Relaxed structures from a DFT study of an As dangling bond (backed by one Al, one Ga and one In) near the interface of Al2O3 on As-terminated In0.5Ga0.5As(001)

They can include metastable forms and reference structures, such as a clean host or a free molecule. Learned potentials proposed many of the starting structures, and made any amorphous part.

A reaction's end (Al58As56Ga24H5In24O81, net moment 1 μB), relaxed in HSE06:
248
Lattice="11.849 0 0 0 11.7451 0 -0.5169 -0.4714 31.2563" pbc="T T T"
As 0.935 0.745 0.222
As 7.949 2.083 0.229
As 4.158 4.724 0.198
As 8.125 7.752 0.267
As 10.666 4.849 0.395
H 5.26 5.755 0.386
As 0.674 6.513 0.49
As 3.462 9.348 0.635
As 9.601 9.703 0.645
In 5.795 8.737 1.547
In 11.817 2.77 1.556
Ga 2.662 11.48 1.597
Ga 8.527 0.017 1.742
In 5.724 2.952 1.677
Ga 2.634 5.731 1.89
Ga 9.016 5.946 1.859
In 11.699 8.622 1.878
As 4.12 1.316 3.013
As 10.096 1.402 3.1
As 7.391 4.422 3.107
As 4.199 7.205 3.174
As 7.251 10.188 3.201
As 1.422 4.133 3.289
As 1.401 10.144 3.298
As 10.151 7.298 3.512
In 5.666 -0.068 4.644
Ga 8.7 2.842 4.576
Ga 2.853 2.739 4.673
In 5.724 5.732 4.686
Ga 2.817 8.648 4.674
In 11.596 11.635 4.66
In 11.733 5.659 4.777
Ga 8.654 8.768 4.76
As 1.421 1.311 6.126
As 7.327 1.377 6.084
As 4.138 10.164 6.145
As 4.179 4.221 6.16
As 10.037 4.244 6.158
As 1.465 7.194 6.176
As 7.286 7.245 6.16
As 10.041 10.205 6.195
Ga 8.676 -0.067 7.614
In 5.769 2.791 7.645
In 11.683 2.794 7.605
Ga 2.808 5.707 7.62
Ga 8.682 5.771 7.596
In 11.666 8.679 7.595
Ga 2.764 11.601 7.622
In 5.721 8.715 7.654
As 4.15 1.321 9.095
As 10.07 1.358 9.085
As 1.415 4.27 9.09
As 7.328 4.315 9.091
As 4.143 7.19 9.09
As 10.059 7.225 9.072
As 1.388 10.148 9.088
As 7.334 10.197 9.099
Ga 8.723 2.86 10.525
In 11.637 5.737 10.539
Ga 2.733 8.632 10.527
In 5.751 -0.108 10.605
In 11.664 -0.106 10.562
Ga 2.788 2.797 10.558
In 5.726 5.752 10.599
Ga 8.711 8.721 10.553
As 1.39 1.374 12.041
As 7.367 1.435 12.014
As 10.084 4.264 12.05
As 1.348 7.192 12.029
As 7.353 7.237 12.024
As 4.129 10.082 11.951
As 4.132 4.258 12.063
As 10.096 10.176 12.051
Ga 2.773 -0.195 13.381
Ga 8.773 0.003 13.459
Ga 2.672 5.68 13.497
Ga 8.711 5.753 13.478
In -0.2 8.676 13.549
In 5.697 8.653 13.479
In -0.157 2.86 13.585
In 5.799 2.861 13.56
As 4.124 1.28 14.796
As 7.248 10.35 14.757
As 4.074 7.122 14.884
As 1.471 10.13 14.941
As 10.01 7.206 15.019
As 10.137 1.4 15.106
As 7.336 4.431 15.066
As 1.337 4.329 15.161
Ga 8.404 8.753 16.144
In 5.604 -0.138 16.395
Ga 2.769 2.616 16.37
Ga 2.889 8.667 16.409
In 0.049 -0.043 16.514
Ga 8.749 2.991 16.492
In 5.498 5.699 16.552
In -0.144 6.016 16.695
As 6.501 7.955 17.548
As 10.078 9.981 17.467
H 8.459 0.35 17.746
As 4.586 3.5 17.73
As 2.196 0.639 17.795
As 7.354 1.399 17.752
As 4.71 9.654 17.89
As 1.675 7.318 18.094
As 10.033 4.548 18.23
H 10.682 8.989 18.437
H 0.821 8.461 18.607
Al 3.022 3.921 19.43
O 1.401 4.555 19.748
O 6.912 5.903 19.834
O 9.684 11.392 19.792
Al -0.172 3.695 19.856
Al 6.947 7.824 19.929
O -0.007 1.913 19.957
Al 8.669 5.701 19.975
Al 1.586 1.046 20.099
Al 7.462 1.74 20.185
O 6.967 9.584 20.21
O 4.518 0.338 20.322
O 8.825 7.485 20.385
Al 10.42 0.999 20.52
O 9.148 2.282 20.518
O 3.835 5.159 20.509
Al 8.337 10.647 20.547
Al 5.614 10.782 20.569
O 2.771 2.475 20.667
O 6.094 2.78 20.706
Al 4.509 1.937 20.798
O 7.128 0.149 20.899
Al 5.48 5.737 20.857
Al 2.115 5.893 20.896
O 5.471 7.499 21.088
O 1.137 -0.138 21.283
O 2.653 7.524 21.43
O 11.155 3.837 21.585
O 8.758 4.94 21.598
O 0.38 6.397 21.55
Al 9.851 8.229 21.689
O -0.307 8.882 21.845
O 9.125 9.849 21.914
Al 9.35 3.299 22.005
Al 4.16 8.304 22.012
O 4.746 10.023 22.002
O 10.519 0.721 22.295
O 2.015 4.799 22.419
O 6.253 5.118 22.388
Al 1.098 7.837 22.377
Al 0.643 10.39 22.378
O 4.427 2.661 22.508
Al 6.192 3.323 22.458
O 7.802 2.533 22.628
Al 0.227 4.986 22.583
Al 2.725 3.24 22.705
Al 7.932 5.87 22.916
O 9.263 7.151 22.993
O 1.922 9.393 23.04
Al 11.438 1.855 23.314
O 1.252 2.469 23.28
Al 9.737 10.825 23.252
Al 4.799 10.971 23.563
O 5.899 0.746 23.737
O 10.104 2.977 23.666
O 4.115 7.721 23.722
O 11.409 10.704 23.838
O 8.469 0.009 24.018
Al 7.479 1.477 24.011
O 3.547 0.511 24.103
O 1.244 7.277 24.074
O 6.138 3.15 24.308
O -0.383 5.152 24.28
O 7.086 7.014 24.251
Al 4.64 1.943 24.419
O 8.333 4.838 24.375
O 6.128 10.001 24.366
Al 2.583 8.558 24.549
O 9.038 9.42 24.54
O 3.229 3.31 24.595
Al 8.795 7.696 24.633
Al 5.389 7.171 24.791
O 3.766 9.967 24.841
Al 9.982 4.277 24.876
O 0.019 1.39 24.973
Al 7.703 10.438 24.959
Al 6.691 4.638 25.096
Al 1.552 2.401 25.18
O 5.115 5.466 25.262
Al 0.831 6.061 25.304
Al -0.108 -0.279 25.395
Al 3.03 -0.295 25.658
O 7.902 1.662 25.802
Al 3.604 4.607 25.801
O 2.49 5.899 25.933
O 1.37 10.746 25.944
O 9.579 6.963 25.959
Al 5.31 9.839 25.983
O 4.944 1.981 26.245
O 0.998 3.69 26.217
O 2.474 1.31 26.258
O 5.327 8.083 26.316
O 2.228 8.432 26.303
O 9.875 3.447 26.433
O 10.348 0.061 26.477
Al 9.523 1.668 26.6
O 7.099 10.243 26.592
Al 6.558 2.339 26.744
O 6.831 4.1 26.743
O 0.31 6.693 26.888
O 4.418 11.109 26.868
Al 10.608 7.537 27.23
O 11.153 9.243 27.254
Al 1.145 9.549 27.333
O 3.51 3.85 27.444
Al 3.504 2.031 27.522
Al 2.154 6.98 27.457
Al 1.117 3.653 27.956
Al 5.211 7.612 28.049
Al 10.633 10.818 27.975
O 3.838 6.522 28.244
Al 9.7 3.711 28.287
Al 6.764 4.845 28.341
Al 7.689 10.016 28.252
O 9.375 1.939 28.364
O 6.898 2.017 28.407
O 6.593 6.578 28.429
O 8.4 8.466 28.385
O 0.469 11.113 28.378
O 1.854 2.12 28.596
O 1.788 8.441 28.644
Al 4.755 11.216 28.632
O 11.362 4.097 28.663
O 1.689 5.28 28.696
O 9.05 11.118 28.691
O 8.472 4.913 28.751
O 10.353 6.753 28.822
O 4.71 9.153 28.777
O 4.456 1.334 28.886
Al 3.618 4.886 28.965
O 6.549 11.171 29.005
Al 8.449 6.86 29.093
Al 7.998 0.805 29.19
O 5.431 4.091 29.203
O 2.985 11.034 29.179
Al 1.558 0.452 29.339
Al -0.08 5.72 29.339
Al 3.066 9.272 29.577
Al 5.674 2.349 29.68
H 9.496 9.444 30.471
